Relaxed surfaces of MgPd2In (I4/mmm)

Miller indices refer to the conventional cell with roughly a = 4.5 Å, c = 12.7 Å. A slab's termination, or an adsorbate's site, needn't be the most stable one. Unless it was free, the lattice is the bulk crystal's, which may come from another functional.

A (114) slab with H added as an adsorbate (1 H, 8 In, 8 Mg and 16 Pd atoms), relaxed in RPBE with the first 16 atoms held:
33
Lattice="6.5092 0 0 3.2546 9.3152 0 0 0 21.3517" pbc="T T F"
In 6.509 3.642 5.766
In 3.255 8.241 5.796
Mg 3.255 3.612 5.931
Mg 6.509 8.285 5.924
Pd 1.529 1.288 6.104
Pd 4.98 1.288 6.104
Pd 4.863 5.941 6.087
Pd 8.156 5.941 6.087
In 3.255 1.286 8.249
Mg 6.509 1.319 8.327
Pd 1.637 3.625 8.261
Pd 4.872 3.625 8.261
Mg 3.255 5.963 8.284
In 6.509 5.963 8.307
Pd 4.881 8.289 8.255
Pd 8.138 8.289 8.255
Pd 1.654 1.371 10.596
Pd 4.855 1.371 10.596
In 3.255 3.7 10.596
Mg 6.509 3.674 10.597
Pd 4.868 6.013 10.584
Pd 8.15 6.013 10.584
Mg 6.509 8.338 10.568
In 3.255 8.35 10.555
Pd 4.91 8.375 12.76
Pd 8.109 8.375 12.76
Pd 1.622 3.713 12.876
Pd 4.887 3.713 12.876
Mg 3.255 1.372 12.963
Mg 3.255 6.055 12.966
In 6.509 6.063 13.037
In 6.509 1.372 13.059
H 3.255 3.875 13.694

A (114) slab with H added as an adsorbate (1 H, 8 In, 8 Mg and 16 Pd atoms), relaxed in RPBE with the first 16 atoms held:
33
Lattice="6.5092 0 0 3.2546 9.3152 0 0 0 21.3517" pbc="T T F"
In 6.509 3.642 5.766
In 3.255 8.241 5.796
Mg 3.255 3.612 5.931
Mg 6.509 8.285 5.924
Pd 1.529 1.288 6.104
Pd 4.98 1.288 6.104
Pd 4.863 5.941 6.087
Pd 8.156 5.941 6.087
In 3.255 1.286 8.249
Mg 6.509 1.319 8.327
Pd 1.637 3.625 8.261
Pd 4.872 3.625 8.261
Mg 3.255 5.963 8.284
In 6.509 5.963 8.307
Pd 4.881 8.289 8.255
Pd 8.138 8.289 8.255
Mg 6.509 3.703 10.53
In 3.255 8.353 10.542
Pd 1.63 1.366 10.604
Pd 4.88 1.366 10.604
In 3.255 3.718 10.598
Pd 4.879 6.041 10.583
Pd 8.139 6.041 10.583
Mg 6.509 8.357 10.625
Pd 1.553 3.798 12.748
Pd 4.956 3.798 12.748
Mg 3.255 1.453 12.934
Mg 3.255 6.039 12.937
Pd 4.818 8.45 12.871
Pd 8.2 8.45 12.871
In 6.509 6.152 13.038
In 6.509 1.512 13.07
H 3.255 8.025 13.731

A (114) slab with CO added as an adsorbate (1 C, 8 In, 8 Mg, 1 O and 16 Pd atoms), relaxed in RPBE with the first 16 atoms held:
34
Lattice="6.5092 0 0 3.2546 9.3152 0 0 0 21.3517" pbc="T T F"
In 6.509 3.642 5.766
In 3.255 8.241 5.796
Mg 3.255 3.612 5.931
Mg 6.509 8.285 5.924
Pd 1.529 1.288 6.104
Pd 4.98 1.288 6.104
Pd 4.863 5.941 6.087
Pd 8.156 5.941 6.087
In 3.255 1.286 8.249
Mg 6.509 1.319 8.327
Pd 1.637 3.625 8.261
Pd 4.872 3.625 8.261
Mg 3.255 5.963 8.284
In 6.509 5.963 8.307
Pd 4.881 8.289 8.255
Pd 8.138 8.289 8.255
In 3.257 8.379 10.539
Pd 1.649 1.403 10.576
Pd 4.862 1.422 10.619
In 3.264 3.724 10.617
Mg 6.474 3.698 10.571
Pd 4.875 6.01 10.625
Pd 8.157 6.034 10.573
Mg 6.512 8.361 10.554
Pd 1.506 3.762 12.73
Pd 4.915 8.413 12.747
Pd 8.112 8.44 12.75
Mg 3.233 1.398 12.918
Mg 3.233 6.135 12.918
In 6.527 1.387 13.042
In 6.531 6.145 13.013
Pd 4.843 3.787 13.065
C 4.33 3.773 14.933
O 4.137 3.768 16.076

A (114) slab with CO added as an adsorbate (1 C, 8 In, 8 Mg, 1 O and 16 Pd atoms), relaxed in RPBE with the first 16 atoms held:
34
Lattice="6.5092 0 0 3.2546 9.3152 0 0 0 21.3517" pbc="T T F"
In 6.509 3.642 5.766
In 3.255 8.241 5.796
Mg 3.255 3.612 5.931
Mg 6.509 8.285 5.924
Pd 1.529 1.288 6.104
Pd 4.98 1.288 6.104
Pd 4.863 5.941 6.087
Pd 8.156 5.941 6.087
In 3.255 1.286 8.249
Mg 6.509 1.319 8.327
Pd 1.637 3.625 8.261
Pd 4.872 3.625 8.261
Mg 3.255 5.963 8.284
In 6.509 5.963 8.307
Pd 4.881 8.289 8.255
Pd 8.138 8.289 8.255
In 3.255 8.359 10.542
Pd 1.649 1.395 10.602
Pd 4.86 1.395 10.602
In 3.255 3.697 10.574
Mg 6.509 3.677 10.648
Pd 4.868 5.984 10.601
Pd 8.151 5.984 10.601
Mg 6.509 8.323 10.555
Pd 4.91 8.371 12.747
Pd 8.109 8.371 12.747
Mg 3.255 1.268 12.924
Mg 3.255 6.162 12.929
In 6.509 1.387 13.046
Pd 1.784 3.715 12.992
Pd 4.725 3.715 12.992
In 6.509 6.039 13.021
C 3.255 3.691 14.482
O 3.255 3.682 15.66

A (114) slab (8 In, 8 Mg and 16 Pd atoms), relaxed in RPBE with the first 16 atoms held:
32
Lattice="6.5092 0 0 3.2546 9.3152 0 0 0 21.3517" pbc="T T F"
In 6.509 3.642 5.766
In 3.255 8.241 5.796
Mg 3.255 3.612 5.931
Mg 6.509 8.285 5.924
Pd 1.529 1.288 6.104
Pd 4.98 1.288 6.104
Pd 4.863 5.941 6.087
Pd 8.156 5.941 6.087
In 3.255 1.286 8.249
Mg 6.509 1.319 8.327
Pd 1.637 3.625 8.261
Pd 4.872 3.625 8.261
Mg 3.255 5.963 8.284
In 6.509 5.963 8.307
Pd 4.881 8.289 8.255
Pd 8.138 8.289 8.255
Mg 6.51 3.672 10.526
Pd 1.636 1.366 10.592
Pd 4.875 1.365 10.591
In 3.255 3.699 10.61
Pd 4.884 6.015 10.599
Pd 8.135 6.015 10.6
In 3.255 8.343 10.555
Mg 6.509 8.339 10.571
Pd 1.527 3.705 12.749
Pd 4.983 3.705 12.748
Pd 4.912 8.368 12.767
Pd 8.108 8.368 12.767
Mg 3.255 1.384 12.929
Mg 3.255 6.023 12.936
In 6.509 1.347 13.092
In 6.509 6.066 13.079
